Relaxed structures: Pnma PtSi(101) on P-4m2 AlGaAs2(112) [zincblende (110)]

3 cells of PtSi(101) on 2 of AlGaAs2(112), with [10-1] along [11-1]; the film is strained by +4.5% and −1.9% in the plane and −1.4% along its normal. The learned potential PET-MAD placed the film on the substrate, for up to three pairs of terminations. DFT then relaxed up to 6 Å on each side of the interface, with the rest of the substrate held and the rest of the film rigid, and the same atoms of each slab alone.

The strained slab of Pnma PtSi(101) alone (36 Pt and 36 Si atoms), relaxed in r2SCAN+rVV10:
72
Lattice="0 8.0066 0 -11.3021 0 0 0 0 24" pbc="T T F"
Si -7.842 4.689 6.713
Si -4.074 4.689 6.714
Si -0.307 4.689 6.714
Pt -9.668 3.263 6.81
Pt -5.9 3.263 6.81
Pt -2.133 3.263 6.81
Pt -8.1 7.071 7.003
Pt -4.333 7.071 7.003
Pt -0.566 7.071 7.003
Si -8.235 1.42 7.549
Si -4.468 1.42 7.549
Si -0.7 1.42 7.549
Si -9.99 7.386 8.318
Si -6.223 7.386 8.318
Si -2.455 7.386 8.318
Si -10.05 4.031 8.988
Si -6.283 4.031 8.988
Si -2.516 4.031 8.988
Pt -10.204 1.663 9.25
Pt -6.436 1.663 9.25
Pt -2.669 1.663 9.25
Pt -8.163 5.496 9.289
Pt -4.396 5.496 9.289
Pt -0.629 5.496 9.289
Pt -8.258 3.212 10.845
Pt -4.49 3.212 10.845
Pt -0.723 3.212 10.845
Pt -10.008 7.249 10.759
Pt -6.241 7.249 10.759
Pt -2.473 7.249 10.759
Si -8.155 0.809 10.925
Si -4.387 0.809 10.925
Si -0.62 0.809 10.925
Si -8.222 5.599 11.652
Si -4.455 5.599 11.652
Si -0.687 5.599 11.652
Si -10.106 3.493 12.348
Si -6.338 3.493 12.348
Si -2.571 3.493 12.348
Si -10.099 0.244 13.107
Si -6.332 0.244 13.107
Si -2.564 0.244 13.107
Pt -8.211 1.816 13.249
Pt -4.444 1.816 13.249
Pt -0.677 1.816 13.249
Pt -10.111 5.842 13.179
Pt -6.344 5.842 13.179
Pt -2.577 5.842 13.179
Pt -10.09 3.512 14.722
Pt -6.322 3.512 14.722
Pt -2.555 3.512 14.722
Pt -8.229 7.433 14.73
Pt -4.461 7.433 14.73
Pt -0.694 7.433 14.73
Si -8.208 5.003 14.967
Si -4.441 5.003 14.967
Si -0.673 5.003 14.967
Si -8.224 1.7 15.703
Si -4.457 1.7 15.703
Si -0.689 1.7 15.703
Si -10.109 7.579 16.508
Si -6.342 7.579 16.508
Si -2.574 7.579 16.508
Pt -10.109 1.938 17.064
Pt -6.342 1.938 17.064
Pt -2.574 1.938 17.064
Pt -8.232 5.881 17.114
Pt -4.465 5.881 17.114
Pt -0.697 5.881 17.114
Si -10.111 4.378 17.22
Si -6.344 4.378 17.22
Si -2.576 4.378 17.22
